Relaxed structures: P63/mmc La(0001) on Pbam Ca2SnO4(010)

3 cells of La(0001) on 2 of Ca2SnO4(010), with [01-10] along [001]; the film is strained by +2.2% and +0.6% in the plane and −1.5% along its normal. The learned potential PET-MAD placed the film on the substrate, for up to three pairs of terminations. DFT then relaxed up to 6 Å on each side of the interface, with the rest of the substrate held and the rest of the film rigid, and the same atoms of each slab alone.

The interface (Ca16La12O32Sn8), relaxed in r2SCAN+rVV10:
68
Lattice="-6.5358 0 0 -3.2679 -5.7479 0 0 0 43.2" pbc="T T F"
O -8.17 -5.042 7.145
O -4.902 -5.042 7.145
Ca -6.535 -3.573 7.148
Ca -3.267 -3.573 7.148
O -4.902 -2.159 8.125
O -1.634 -2.159 8.125
Ca -6.535 -0.454 8.273
Ca -3.267 -0.454 8.273
O -6.537 -4.192 9.594
O -3.269 -4.192 9.594
Sn -8.17 -2.888 10.03
Sn -4.902 -2.888 10.03
O -6.536 -1.583 10.504
O -3.268 -1.583 10.504
Ca -6.536 -5.345 11.786
Ca -3.268 -5.345 11.786
O -8.17 -3.66 11.898
O -4.902 -3.66 11.898
O -4.902 -0.786 12.997
O -1.634 -0.786 12.997
Ca -6.536 -2.471 13.109
Ca -3.268 -2.471 13.109
O -6.536 -4.443 14.393
O -3.268 -4.443 14.393
Sn -4.902 0 14.868
Sn -1.634 0 14.868
O -6.536 -1.305 15.343
O -3.268 -1.305 15.343
Ca -6.536 -3.277 16.627
Ca -3.268 -3.277 16.627
O -8.17 -4.962 16.738
O -4.902 -4.962 16.738
O -4.902 -2.088 17.837
O -1.634 -2.088 17.837
Ca -6.536 -0.403 17.949
Ca -3.268 -0.403 17.949
O -6.536 -4.179 19.233
O -3.268 -4.179 19.233
Sn -4.902 -2.874 19.708
Sn -1.634 -2.874 19.708
O -6.534 -1.566 20.145
O -3.273 -1.553 20.213
Ca -3.252 -5.401 21.381
Ca -6.543 -5.281 21.524
O -8.192 -3.653 21.563
O -4.885 -3.637 21.598
Ca -3.266 -2.348 22.651
O -1.596 -0.748 22.718
O -4.991 -0.672 22.851
Ca -6.645 -2.47 22.986
O -6.418 -4.538 23.83
Sn -4.656 -5.28 24.393
O -2.108 -3.176 24.449
Sn -8.129 -5.261 24.67
O -2.042 -0.494 26.153
La -3.148 -2.618 26.399
O -5.408 -2.938 26.451
La -6.431 -1.033 27.192
La -6.31 -4.632 27.777
La -7.413 -2.613 30.331
La -3.848 -4.637 30.366
La -4.082 -0.956 30.389
La -6.151 -4.791 33.316
La -2.883 -2.875 33.316
La -6.151 -0.959 33.316
La -8.344 -4.786 36.054
La -5.076 -2.87 36.054
La -1.808 -0.954 36.054

The strained slab of P63/mmc La(0001) alone (La12), relaxed in r2SCAN+rVV10:
12
Lattice="-6.5358 0 0 -3.2679 -5.7479 0 0 0 21.6" pbc="T T F"
La -6.381 -4.407 6.448
La -3.114 -2.49 6.451
La -6.381 -0.573 6.451
La -4.221 -4.318 9.288
La -7.489 -2.402 9.288
La -4.221 -0.487 9.287
La -6.383 -4.424 12.347
La -3.115 -2.508 12.347
La -6.383 -0.592 12.347
La -8.576 -4.418 15.084
La -5.308 -2.502 15.084
La -2.04 -0.586 15.084
